Relaxed structures from a DFT study of interstitial H at the antiphase boundary on (110) in GaAs (F-43m); after sliding sideways from the ideal structure

They can include metastable forms, forms that only their symmetry keeps from distorting, and reference structures, such as a clean host or a free molecule. Many lattices were held, and may come from another functional. Learned potentials proposed many of the starting structures, and made any amorphous part.

A periodic cell with the fault and a point defect at one site (108 As, 108 Ga and 1 H atoms, charge +1), relaxed in r2SCAN:
217
Lattice="0 11.3437 0 -12.0318 0 0 0 0 36.1827" pbc="T T T"
Ga -10.029 3.017 0.879
Ga -6.016 3.009 0.935
Ga -2.012 3.009 0.934
As -8.021 4.429 0.926
As -4.014 4.427 0.934
As -0.007 4.429 0.926
Ga -10.03 8.685 0.939
Ga -6.013 8.685 0.932
Ga -2.015 8.686 0.932
As -8.022 10.097 0.934
As -4.014 10.104 0.927
As -0.005 10.098 0.934
Ga -4.014 0.148 2.937
Ga -7.994 0.159 2.933
Ga -0.036 0.16 2.934
As -10.03 1.551 2.877
Ga -4.013 5.833 2.932
Ga -8.005 5.881 2.896
Ga -0.023 5.882 2.894
As -6.008 1.584 2.953
As -2.021 1.585 2.953
As -10.03 7.271 2.961
As -6.001 7.277 2.956
As -2.026 7.278 2.956
Ga -10.029 3.291 4.531
As -4.014 4.437 4.948
As -7.974 4.485 4.92
As -0.053 4.486 4.919
As -8.026 10.105 4.946
As -0.004 10.106 4.946
Ga -6.004 3.004 4.951
Ga -2.023 3.005 4.951
Ga -10.031 8.69 4.975
Ga -6.019 8.685 4.977
Ga -2.01 8.685 4.978
As -4.015 10.1 4.953
H -10.055 2.422 6.2
As -6.003 1.515 6.947
As -2.026 1.514 6.948
As -10.031 7.177 6.949
As -6.025 7.159 6.948
As -2.006 7.159 6.949
Ga -4.015 0.031 7.055
Ga -12.02 5.709 7.071
Ga -8.042 5.71 7.071
Ga -4.015 5.705 7.058
Ga -7.914 11.315 7.074
Ga -0.119 11.31 7.079
As -10.034 1.281 7.259
Ga -8.013 4.2 8.964
Ga -4.015 4.214 8.958
Ga -0.017 4.201 8.964
Ga -8.007 9.847 8.99
Ga -0.025 9.843 8.993
Ga -4.015 9.878 8.955
As -6.014 2.747 9.067
As -2.016 2.747 9.066
As -10.031 8.418 9.063
As -6.007 8.4 9.066
As -2.026 8.397 9.068
As -10.032 2.756 9.186
Ga -6.017 1.224 11.042
Ga -2.014 1.223 11.041
Ga -10.031 6.898 11.04
Ga -6.015 6.89 11.045
Ga -2.017 6.888 11.047
Ga -10.031 1.207 11.12
As -8.026 5.488 11.056
As -4.017 5.476 11.062
As -0.005 5.487 11.056
As -8.02 11.154 11.067
As -4.016 11.154 11.054
As -0.01 11.153 11.068
As -6.02 2.664 13.034
As -2.009 2.663 13.033
As -10.029 8.337 13.033
As -6.017 8.335 13.035
As -2.012 8.334 13.035
As -10.03 2.671 13.075
Ga -8.021 4.084 13.067
Ga -4.014 4.077 13.069
Ga -0.008 4.083 13.066
Ga -8.021 9.748 13.072
Ga -0.007 9.748 13.073
Ga -4.014 9.754 13.064
Ga -10.029 1.242 15.076
Ga -6.018 1.244 15.052
Ga -2.006 1.244 15.052
As -8.023 5.503 15.057
As -4.013 5.499 15.057
As -0.004 5.503 15.057
Ga -10.029 6.917 15.051
Ga -6.016 6.916 15.052
Ga -2.01 6.917 15.053
As -8.023 11.172 15.06
As -4.012 11.173 15.055
As -0.002 11.171 15.061
As -10.028 2.668 17.068
As -6.018 2.666 17.054
As -2.007 2.666 17.054
Ga -8.021 4.084 17.059
Ga -4.012 4.082 17.059
Ga -0.003 4.083 17.058
As -10.028 8.338 17.054
As -6.016 8.338 17.055
As -2.008 8.338 17.056
Ga -8.022 9.753 17.061
Ga -4.012 9.755 17.058
Ga -0.003 9.752 17.061
As -0.001 5.505 19.05
As -4.012 11.178 19.049
Ga -10.028 1.247 19.075
Ga -6.017 1.249 19.067
Ga -2.005 1.248 19.066
As -8.021 5.506 19.05
As -4.011 5.504 19.051
Ga -10.027 6.919 19.066
Ga -6.016 6.92 19.068
Ga -2.007 6.919 19.067
As -8.022 11.177 19.051
As -0.001 11.176 19.051
Ga -8.021 4.088 21.048
Ga -4.011 4.087 21.049
Ga -0.001 4.087 21.048
Ga -8.021 9.759 21.049
Ga -4.011 9.76 21.047
Ga -0.001 9.758 21.049
As -10.027 2.673 21.077
As -6.016 2.672 21.073
As -2.006 2.672 21.072
As -10.027 8.344 21.072
As -6.015 8.345 21.073
As -2.006 8.344 21.073
As -8.021 5.496 23.045
As -4.011 5.496 23.045
As -0.001 5.497 23.044
As -8.022 11.167 23.045
As -4.01 11.168 23.045
As 0 11.167 23.045
Ga -10.027 1.232 23.073
Ga -6.016 1.232 23.072
Ga -2.005 1.233 23.072
Ga -10.027 6.905 23.072
Ga -6.015 6.905 23.072
Ga -2.006 6.905 23.072
As -10.026 2.76 25.033
As -6.015 2.759 25.033
As -2.005 2.76 25.034
As -10.026 8.432 25.034
As -6.015 8.431 25.033
As -2.005 8.432 25.034
Ga -8.02 4.213 25.14
Ga -4.01 4.213 25.141
Ga 0 4.213 25.139
Ga -8.02 9.885 25.14
Ga -4.01 9.885 25.14
Ga 0 9.884 25.141
Ga -8.02 0.048 27.026
Ga -4.01 0.048 27.026
Ga 0.001 0.048 27.026
Ga -8.02 5.72 27.025
Ga -4.01 5.719 27.027
Ga 0.001 5.72 27.025
As -10.025 1.501 27.133
As -6.015 1.501 27.135
As -2.005 1.501 27.135
As -10.026 7.173 27.135
As -6.015 7.173 27.135
As -2.005 7.173 27.135
Ga -10.025 3.028 29.09
Ga -6.015 3.028 29.094
Ga -2.004 3.027 29.094
As -8.02 4.437 29.122
As -4.01 4.436 29.124
As 0.001 4.436 29.122
Ga -10.026 8.7 29.095
Ga -6.014 8.699 29.094
Ga -2.005 8.699 29.094
As -8.02 10.107 29.124
As -4.01 10.109 29.123
As 0 10.107 29.124
Ga -8.02 0.171 31.119
Ga -4.011 0.172 31.119
Ga -0.001 0.171 31.119
As -10.027 1.585 31.087
As -6.016 1.587 31.096
As -2.005 1.587 31.096
Ga -8.021 5.846 31.116
Ga -4.01 5.844 31.119
Ga -0.001 5.846 31.116
As -10.027 7.26 31.096
As -6.015 7.259 31.095
As -2.006 7.26 31.095
Ga -10.028 3.013 33.082
Ga -6.018 3.012 33.099
Ga -2.007 3.012 33.099
As -8.023 4.427 33.115
As -4.012 4.426 33.12
As -0.001 4.427 33.115
Ga -10.028 8.682 33.102
Ga -6.016 8.681 33.1
Ga -2.008 8.682 33.1
As -8.022 10.096 33.12
As -4.012 10.098 33.119
As -0.002 10.096 33.12
Ga -8.018 0.172 35.11
Ga -4.013 0.179 35.108
Ga -0.007 0.173 35.11
As -10.029 1.584 35.085
As -6.018 1.593 35.114
As -2.007 1.593 35.114
Ga -8.023 5.849 35.105
Ga -4.013 5.845 35.112
Ga -0.004 5.849 35.104
As -10.029 7.264 35.118
As -6.017 7.263 35.115
As -2.009 7.263 35.115

A periodic cell with the fault and a point defect at one site (108 As, 108 Ga and 1 H atoms, charge +1), relaxed in r2SCAN:
217
Lattice="0 11.3437 0 -12.0318 0 0 0 0 36.1827" pbc="T T T"
Ga -6.016 2.995 0.923
Ga -2.017 2.994 0.942
Ga -10.053 3.074 0.868
As -8.015 4.421 0.945
As -4.015 4.416 0.944
As -0.036 4.451 0.927
Ga -5.973 8.617 0.93
As -7.999 10.028 0.881
As -12.028 10.081 0.935
As -4.002 10.083 0.94
Ga -10.04 8.641 0.965
Ga -2.003 8.657 0.952
Ga -3.98 0.14 2.95
Ga -0.014 5.838 2.949
Ga -7.582 11.179 2.941
Ga -0.092 0.106 2.95
H -9.066 0.944 3.008
As -5.958 1.607 2.976
As -2.023 1.596 2.978
As -10.336 1.807 2.983
Ga -8.017 5.827 2.951
Ga -4.008 5.821 2.95
As -10.026 7.236 2.977
As -6.009 7.241 2.976
As -2.012 7.255 2.977
Ga -6.023 3.015 5.021
Ga -2.022 3.018 5.002
As -8.021 4.436 4.961
As -4.022 4.431 4.961
As -0.045 4.472 4.979
Ga -5.973 8.641 5.01
Ga -10.038 8.665 4.975
Ga -2.002 8.681 4.99
As -7.997 10.048 5.016
As -12.026 10.098 4.97
As -4.002 10.099 4.964
Ga -10.065 3.103 5.08
As -10.034 1.501 6.963
As -6.005 1.498 6.97
As -2.008 1.499 6.96
As -6.007 7.15 6.977
As -10.028 7.173 6.958
As -2.014 7.182 6.967
Ga -4.004 0.034 7.071
Ga -0.007 0.043 7.073
Ga -8.013 0.064 7.086
Ga -8.024 5.713 7.073
Ga -4 5.701 7.075
Ga -0.016 5.736 7.088
Ga -8.024 4.215 8.965
Ga -4.004 4.21 8.968
Ga -0.002 4.216 8.964
Ga -8.03 9.884 8.964
Ga -4.015 9.889 8.969
Ga -0.005 9.886 8.964
As -10.028 2.76 9.068
As -6.016 2.764 9.068
As -2.003 2.755 9.065
As -10.032 8.432 9.061
As -6.02 8.434 9.063
As -2.012 8.437 9.069
Ga -10.031 1.236 11.039
Ga -6.019 1.24 11.038
Ga -2.007 1.236 11.037
Ga -10.03 6.909 11.035
Ga -6.019 6.912 11.036
Ga -2.008 6.911 11.037
As -8.024 5.502 11.054
As -4.014 5.502 11.054
As -0.004 5.501 11.055
As -8.024 11.173 11.053
As -4.015 11.175 11.057
As -0.003 11.171 11.055
As -10.031 2.681 13.028
As -6.021 2.682 13.029
As -2.01 2.681 13.028
As -10.03 8.352 13.027
As -6.02 8.352 13.029
As -2.01 8.352 13.029
Ga -8.026 4.097 13.06
Ga -4.015 4.097 13.059
Ga -0.005 4.096 13.06
Ga -8.025 9.767 13.059
Ga -4.015 9.768 13.06
Ga -0.004 9.766 13.06
Ga -10.032 1.259 15.043
Ga -6.021 1.258 15.042
Ga -2.01 1.259 15.043
Ga -10.032 6.931 15.043
Ga -6.021 6.93 15.043
Ga -2.01 6.931 15.044
As -8.027 5.515 15.051
As -4.015 5.515 15.051
As -0.005 5.515 15.051
As -8.027 11.187 15.05
As -4.015 11.187 15.051
As -0.005 11.187 15.051
As -10.032 2.678 17.048
As -6.022 2.679 17.047
As -2.011 2.679 17.048
As -10.032 8.351 17.048
As -6.022 8.351 17.047
As -2.011 8.351 17.049
Ga -8.027 4.095 17.051
Ga -4.016 4.095 17.051
Ga -0.006 4.095 17.051
Ga -8.027 9.767 17.05
Ga -4.016 9.767 17.051
Ga -0.006 9.767 17.05
As -8.027 5.516 19.045
As -4.016 5.516 19.045
As -0.006 5.516 19.045
As -8.027 11.187 19.045
As -4.016 11.188 19.045
As -0.006 11.188 19.045
Ga -10.032 1.259 19.059
Ga -6.022 1.259 19.058
Ga -2.011 1.259 19.059
Ga -10.032 6.931 19.059
Ga -6.022 6.931 19.057
Ga -2.011 6.931 19.059
Ga -8.026 4.096 21.041
Ga -4.016 4.096 21.041
Ga -0.005 4.097 21.041
Ga -8.026 9.768 21.041
Ga -4.016 9.768 21.041
Ga -0.005 9.768 21.041
As -10.032 2.681 21.068
As -6.021 2.681 21.067
As -2.01 2.681 21.068
As -10.032 8.353 21.068
As -6.021 8.352 21.067
As -2.011 8.353 21.068
As -8.026 5.502 23.041
As -4.015 5.502 23.041
As -0.004 5.503 23.041
As -8.026 11.174 23.041
As -4.015 11.174 23.041
As -0.005 11.174 23.041
Ga -10.031 1.239 23.065
Ga -6.02 1.238 23.064
Ga -2.01 1.239 23.065
Ga -10.031 6.911 23.065
Ga -6.02 6.91 23.064
Ga -2.01 6.911 23.065
As -10.03 2.763 25.031
As -6.02 2.762 25.03
As -2.009 2.763 25.031
As -10.03 8.435 25.032
As -6.02 8.434 25.03
As -2.009 8.435 25.031
Ga -8.025 4.216 25.134
Ga -4.015 4.216 25.134
Ga -0.004 4.215 25.134
Ga -8.025 9.888 25.135
Ga -4.015 9.888 25.135
Ga -0.004 9.888 25.134
Ga -8.023 0.048 27.023
Ga -4.013 0.048 27.023
Ga -0.002 0.048 27.023
Ga -8.023 5.72 27.022
Ga -4.013 5.719 27.022
Ga -0.002 5.719 27.022
As -10.029 1.501 27.132
As -6.018 1.502 27.131
As -2.008 1.502 27.132
As -10.029 7.173 27.132
As -6.018 7.173 27.131
As -2.008 7.173 27.131
Ga -10.027 3.025 29.092
Ga -6.017 3.026 29.09
Ga -2.006 3.024 29.092
As -8.023 4.434 29.122
As -4.011 4.434 29.121
As -0.001 4.434 29.121
Ga -10.027 8.695 29.094
Ga -6.017 8.695 29.092
Ga -2.006 8.695 29.092
As -8.022 10.104 29.122
As -4.012 10.105 29.121
As -0.001 10.103 29.121
Ga -8.021 0.166 31.116
Ga -4.011 0.167 31.115
Ga 0.001 0.163 31.117
As -10.027 1.58 31.094
As -6.016 1.581 31.092
As -2.003 1.579 31.093
Ga -8.021 5.838 31.118
Ga -4.009 5.838 31.117
Ga 0.001 5.837 31.118
As -10.026 7.254 31.1
As -6.015 7.253 31.095
As -2.004 7.254 31.095
Ga -10.025 3.002 33.096
Ga -6.012 3.004 33.093
Ga -2.001 2.996 33.098
As -8.02 4.416 33.121
As -4.004 4.411 33.115
As 0.001 4.417 33.12
Ga -10.026 8.674 33.105
Ga -6.013 8.673 33.099
Ga -2.008 8.676 33.098
As -8.02 10.09 33.122
As -4.011 10.091 33.117
As 0 10.089 33.122
Ga -8.005 0.182 35.1
Ga -4 0.154 35.115
Ga -0.004 0.161 35.114
As -10.027 1.576 35.116
As -6 1.581 35.11
As -2.003 1.581 35.12
Ga -8.02 5.832 35.114
Ga -4 5.819 35.11
Ga -0.011 5.853 35.1
As -6.004 7.232 35.101
As -10.025 7.254 35.122
As -2.013 7.261 35.115

A periodic cell with the fault and a point defect at one site (108 As, 108 Ga and 1 H atoms, charge +1), relaxed in r2SCAN:
217
Lattice="0 11.3437 0 -12.0318 0 0 0 0 36.1827" pbc="T T T"
As -8.021 4.41 0.947
As -4.01 4.409 0.948
As 0 4.411 0.946
As -8.021 10.081 0.948
As -4.01 10.082 0.948
As 0 10.082 0.947
Ga -10.027 2.995 0.958
Ga -6.016 2.995 0.959
Ga -2.005 2.995 0.959
Ga -10.027 8.667 0.959
Ga -6.015 8.667 0.959
Ga -2.005 8.667 0.959
Ga -8.021 0.16 2.94
Ga -4.011 0.16 2.94
Ga -0.001 0.16 2.941
Ga -8.021 5.832 2.94
Ga -4.01 5.831 2.941
Ga 0 5.832 2.94
As -10.027 1.574 2.966
As -6.016 1.575 2.97
As -2.005 1.575 2.97
As -10.027 7.247 2.97
As -6.016 7.246 2.97
As -2.006 7.247 2.969
As -8.022 4.427 4.941
As -4.011 4.427 4.943
As 0 4.427 4.94
As -8.021 10.098 4.942
As -4.012 10.1 4.942
As -0.001 10.098 4.941
Ga -10.027 3.019 4.958
Ga -6.016 3.019 4.964
Ga -2.006 3.019 4.964
Ga -10.027 8.691 4.963
Ga -6.016 8.69 4.963
Ga -2.007 8.691 4.963
As -10.028 1.495 6.92
As -6.017 1.497 6.931
As -2.006 1.497 6.931
As -10.027 7.17 6.931
As -6.016 7.169 6.93
As -2.007 7.17 6.93
Ga -8.022 0.043 7.032
Ga -4.011 0.045 7.032
Ga -0.002 0.043 7.032
Ga -8.022 5.718 7.03
Ga -4.011 5.716 7.033
Ga -0.001 5.718 7.029
Ga -8.02 4.216 8.916
Ga -4.011 4.215 8.923
Ga -0.002 4.215 8.915
Ga -8.021 9.885 8.922
Ga -4.011 9.887 8.92
Ga -0.002 9.884 8.921
As -10.027 2.761 9.014
As -6.017 2.762 9.03
As -2.005 2.762 9.031
As -10.027 8.432 9.032
As -6.015 8.432 9.03
As -2.007 8.432 9.03
Ga -10.028 1.234 10.957
Ga -6.017 1.242 10.989
Ga -2.006 1.242 10.989
As -8.02 5.504 11.016
As -4.011 5.499 11.024
As -0.003 5.505 11.014
Ga -10.027 6.911 10.991
Ga -6.013 6.912 10.99
Ga -2.009 6.913 10.99
As -8.02 11.173 11.021
As -4.011 11.18 11.016
As -0.003 11.173 11.021
As -10.028 2.694 12.944
As -6.014 2.679 12.999
As -2.009 2.68 12.999
Ga -8.011 4.1 13.008
Ga -4.012 4.102 13.025
Ga -0.012 4.102 13.007
As -10.027 8.357 12.995
As -6.008 8.362 12.99
As -2.015 8.363 12.99
Ga -8.018 9.767 13.017
Ga -4.012 9.786 13.013
Ga -0.004 9.768 13.017
Ga -10.028 1.219 14.891
Ga -6.012 1.264 15.007
Ga -2.011 1.265 15.007
As -8.004 5.548 14.996
As -4.011 5.516 15.032
As -0.02 5.551 14.994
Ga -10.027 6.943 15.002
Ga -5.997 6.958 15.001
Ga -2.026 6.961 15.001
As -8.014 11.181 15.03
As -4.011 11.186 15.031
As -0.009 11.181 15.03
As -10.027 2.898 16.713
As -6.01 2.668 17.035
As -2.01 2.668 17.035
Ga -4.01 4.102 17.036
Ga -7.933 4.177 17.008
Ga -0.088 4.18 17.004
As -10.026 8.33 17.038
As -6.014 8.35 17.037
As -2.008 8.351 17.038
Ga -12.019 9.749 17.019
Ga -8.033 9.749 17.019
Ga -4.011 9.776 17.033
H -10.042 2 17.963
As -4.01 5.508 19.042
As 0 5.51 19.05
As -4.009 11.181 19.042
Ga -5.998 1.28 19.07
Ga -2.02 1.28 19.07
As -8.02 5.511 19.051
Ga -10.026 6.928 19.06
Ga -6.01 6.932 19.054
Ga -2.01 6.932 19.054
As -7.963 11.126 19.064
As -0.055 11.125 19.065
Ga -10.025 0.943 19.504
As -6.004 2.666 21.089
As -2.016 2.666 21.089
Ga -7.99 4.09 21.053
Ga -4.01 4.101 21.051
Ga -0.03 4.089 21.052
As -10.026 8.329 21.082
As -5.996 8.321 21.085
As -2.025 8.32 21.086
Ga -7.999 9.717 21.091
Ga -0.022 9.716 21.092
Ga -4.01 9.768 21.053
As -10.026 2.694 21.16
Ga -6.012 1.222 23.096
Ga -2.009 1.222 23.096
As -8.02 5.482 23.057
As -4.011 5.476 23.065
As 0 5.482 23.056
Ga -10.026 6.891 23.09
Ga -6.01 6.889 23.096
Ga -2.011 6.888 23.096
As -8.016 11.152 23.067
As -4.01 11.154 23.059
As -0.004 11.152 23.068
Ga -10.026 1.211 23.152
As -10.026 8.414 25.05
As -10.026 2.749 25.079
As -6.015 2.742 25.054
As -2.006 2.742 25.054
As -6.015 8.413 25.052
As -2.006 8.413 25.052
Ga -8.015 4.201 25.163
Ga -4.011 4.195 25.167
Ga -0.006 4.201 25.162
Ga -8.019 9.867 25.17
Ga -4.011 9.869 25.163
Ga -0.001 9.866 25.171
Ga -8.021 0.029 27.057
Ga -4.01 0.029 27.051
Ga 0 0.028 27.057
Ga -8.02 5.704 27.052
Ga -4.01 5.701 27.053
Ga -0.001 5.704 27.052
As -10.027 1.48 27.17
As -6.016 1.482 27.155
As -2.005 1.482 27.155
As -10.027 7.156 27.152
As -6.014 7.155 27.155
As -2.006 7.156 27.154
Ga -10.026 3.01 29.131
Ga -6.016 3.008 29.123
Ga -2.005 3.008 29.123
As -8.021 4.418 29.142
As -4.01 4.417 29.144
As 0 4.417 29.142
Ga -10.026 8.679 29.123
Ga -6.015 8.68 29.123
Ga -2.006 8.68 29.123
As -8.02 10.087 29.146
As -4.01 10.09 29.143
As 0 10.087 29.146
Ga -8.02 0.152 31.147
Ga -4.01 0.152 31.145
Ga 0 0.152 31.147
As -10.026 1.567 31.12
As -6.015 1.567 31.116
As -2.005 1.568 31.116
Ga -8.02 5.824 31.145
Ga -4.01 5.823 31.146
Ga 0 5.825 31.144
As -10.026 7.238 31.116
As -6.015 7.239 31.116
As -2.006 7.239 31.116
Ga -10.026 2.992 33.13
Ga -6.016 2.991 33.128
Ga -2.005 2.991 33.128
As -8.02 4.407 33.138
As -4.01 4.406 33.139
As 0 4.407 33.137
Ga -10.026 8.663 33.127
Ga -6.015 8.662 33.128
Ga -2.005 8.663 33.128
As -8.02 10.078 33.139
As -4.01 10.078 33.138
As 0 10.078 33.139
Ga -8.021 0.157 35.135
Ga -4.01 0.157 35.134
Ga 0 0.158 35.134
As -10.026 1.573 35.135
As -6.016 1.573 35.135
As -2.005 1.573 35.135
Ga -8.021 5.829 35.134
Ga -4.01 5.829 35.135
Ga 0 5.83 35.133
As -10.026 7.245 35.134
As -6.015 7.245 35.135
As -2.005 7.245 35.134

A periodic cell with the fault and a point defect at one site (108 As, 108 Ga and 1 H atoms, charge +1), relaxed in r2SCAN:
217
Lattice="0 11.3437 0 -12.0318 0 0 0 0 36.1827" pbc="T T T"
As -12.03 4.411 0.947
As -8.02 4.41 0.947
As -4.009 4.41 0.947
As -12.03 10.082 0.947
As -8.02 10.082 0.947
As -4.009 10.082 0.947
Ga -10.025 2.995 0.958
Ga -6.014 2.995 0.959
Ga -2.003 2.995 0.958
Ga -10.025 8.667 0.958
Ga -6.014 8.667 0.958
Ga -2.004 8.667 0.958
Ga -12.029 0.158 2.94
Ga -8.019 0.157 2.94
Ga -4.008 0.157 2.941
Ga -12.03 5.83 2.941
Ga -8.019 5.83 2.941
Ga -4.008 5.829 2.94
As -10.024 1.573 2.968
As -6.013 1.573 2.97
As -2.003 1.573 2.969
As -10.024 7.245 2.97
As -6.013 7.244 2.97
As -2.003 7.245 2.97
As -12.029 4.424 4.943
As -8.019 4.423 4.943
As -4.008 4.424 4.943
As -12.029 10.095 4.941
As -8.018 10.095 4.941
As -4.008 10.095 4.943
Ga -10.024 3.015 4.961
Ga -6.013 3.015 4.964
Ga -2.003 3.015 4.963
Ga -10.023 8.686 4.964
Ga -6.013 8.686 4.964
Ga -2.003 8.687 4.965
As -10.024 1.491 6.928
As -6.013 1.491 6.932
As -2.002 1.491 6.931
As -10.023 7.163 6.933
As -6.013 7.163 6.932
As -2.002 7.163 6.933
Ga -12.029 0.037 7.031
Ga -8.019 0.038 7.032
Ga -4.008 0.039 7.034
Ga -12.028 5.71 7.033
Ga -8.018 5.71 7.033
Ga -4.007 5.71 7.033
Ga -12.029 4.206 8.921
Ga -8.016 4.207 8.922
Ga -4.007 4.205 8.92
Ga -12.029 9.878 8.92
Ga -8.018 9.879 8.92
Ga -4.008 9.879 8.923
As -10.022 2.753 9.027
As -6.012 2.752 9.034
As -2.002 2.752 9.031
As -10.023 8.424 9.035
As -6.013 8.424 9.033
As -2.003 8.425 9.034
Ga -10.021 1.225 10.976
Ga -6.013 1.233 10.994
Ga -2.004 1.23 10.986
As -8.016 5.495 11.022
As -4.008 5.49 11.022
As 0.001 5.499 11.021
Ga -10.022 6.903 10.994
Ga -6.009 6.903 10.99
Ga -2.008 6.904 10.991
As -12.03 11.165 11.022
As -8.015 11.162 11.023
As -4.008 11.166 11.024
As -10.024 2.687 12.971
As -6.013 2.676 13.002
As -2.015 2.675 12.993
Ga -8.009 4.097 13.019
Ga -4.015 4.101 13.025
Ga -0.01 4.076 12.999
As -10.021 8.347 12.998
As -6 8.342 12.996
As -2.005 8.349 12.996
Ga -12.03 9.758 13.013
Ga -8.004 9.75 13.014
Ga -4.009 9.775 13.028
Ga -10.056 1.211 14.914
Ga -6.027 1.272 15.017
Ga -2.014 1.251 14.986
As -12.011 5.533 14.991
As -8.007 5.537 15.011
As -4.003 5.514 15.035
Ga -9.999 6.964 15.026
Ga -5.999 6.954 15.021
Ga -2.019 6.954 15.016
As -8.024 11.171 15.008
As -4.022 11.189 15.039
As -0.024 11.164 15.026
H -8.627 1.697 17.033
As -9.873 2.573 17.042
As -2.012 2.633 17.041
As -5.997 2.695 17.042
Ga -4.004 4.113 17.043
Ga -7.946 4.202 17.042
Ga -0.301 4.323 17.042
As -10.024 8.363 17.042
As -6.018 8.363 17.042
As -2.006 8.352 17.042
Ga -8.024 9.79 17.042
Ga -4.012 9.779 17.043
Ga -0.002 9.769 17.043
As -4.006 5.516 19.049
As -4.024 11.19 19.045
Ga -6.029 1.273 19.068
Ga -2.015 1.252 19.097
As -12.012 5.532 19.092
As -8.01 5.538 19.072
Ga -10.002 6.964 19.059
Ga -6.002 6.956 19.063
Ga -2.021 6.954 19.068
As -8.026 11.172 19.076
As -0.026 11.165 19.058
Ga -10.058 1.212 19.169
As -10.026 2.687 21.113
As -6.016 2.677 21.082
As -2.018 2.675 21.091
Ga -8.013 4.098 21.064
Ga -4.018 4.102 21.058
Ga -0.013 4.076 21.085
As -10.024 8.348 21.086
As -6.002 8.343 21.088
As -2.008 8.349 21.088
Ga -8.007 9.751 21.07
Ga -4.011 9.776 21.055
Ga -0.001 9.758 21.071
Ga -10.025 1.225 23.108
Ga -6.017 1.233 23.089
Ga -2.008 1.23 23.098
As -8.02 5.496 23.061
As -4.012 5.49 23.061
As -0.003 5.499 23.062
Ga -10.025 6.903 23.089
Ga -6.012 6.903 23.092
Ga -2.012 6.904 23.093
As -8.018 11.162 23.061
As -4.011 11.166 23.059
As -0.002 11.166 23.062
As -6.017 2.751 25.05
As -10.027 8.425 25.048
As -10.026 2.753 25.057
As -2.006 2.753 25.053
As -6.017 8.424 25.05
As -2.008 8.426 25.05
Ga -8.02 4.207 25.162
Ga -4.012 4.205 25.163
Ga -0.001 4.206 25.162
Ga -8.021 9.879 25.163
Ga -4.013 9.88 25.161
Ga -0.001 9.878 25.163
Ga -4.012 0.039 27.05
Ga -8.022 5.711 27.05
Ga -4.012 5.71 27.049
Ga -0.001 5.711 27.05
Ga -8.023 0.037 27.051
Ga -0.001 0.037 27.051
As -10.028 7.164 27.15
As -10.028 1.491 27.156
As -6.018 1.491 27.151
As -2.006 1.491 27.153
As -6.017 7.164 27.151
As -2.007 7.163 27.15
Ga -10.027 3.015 29.122
Ga -6.017 3.015 29.119
Ga -2.006 3.015 29.12
As -8.022 4.424 29.141
As -4.011 4.423 29.14
As -0.001 4.424 29.141
Ga -10.027 8.686 29.119
Ga -6.016 8.686 29.12
Ga -2.006 8.686 29.12
As -8.022 10.094 29.142
As -4.011 10.095 29.141
As -0.001 10.095 29.142
Ga -8.022 0.157 31.143
Ga -4.011 0.157 31.142
Ga 0 0.158 31.143
As -10.026 1.573 31.115
As -6.016 1.572 31.113
As -2.006 1.573 31.114
Ga -8.021 5.829 31.143
Ga -4.011 5.829 31.143
Ga 0 5.83 31.142
As -10.026 7.244 31.113
As -6.016 7.244 31.114
As -2.006 7.244 31.114
Ga -10.027 2.995 33.126
Ga -6.016 2.994 33.126
Ga -2.005 2.995 33.125
As -8.021 4.41 33.137
As -4.011 4.409 33.137
As 0 4.41 33.136
Ga -10.027 8.667 33.125
Ga -6.016 8.666 33.126
Ga -2.006 8.667 33.125
As -8.021 10.081 33.137
As -4.011 10.082 33.137
As 0 10.082 33.136
Ga -8.021 0.158 35.133
Ga -4.01 0.159 35.133
Ga 0.001 0.16 35.133
As -10.026 1.575 35.134
As -6.015 1.575 35.134
As -2.005 1.575 35.133
Ga -8.021 5.83 35.133
Ga -4.01 5.83 35.133
Ga 0.001 5.832 35.133
As -10.026 7.247 35.133
As -6.015 7.247 35.134
As -2.005 7.247 35.133
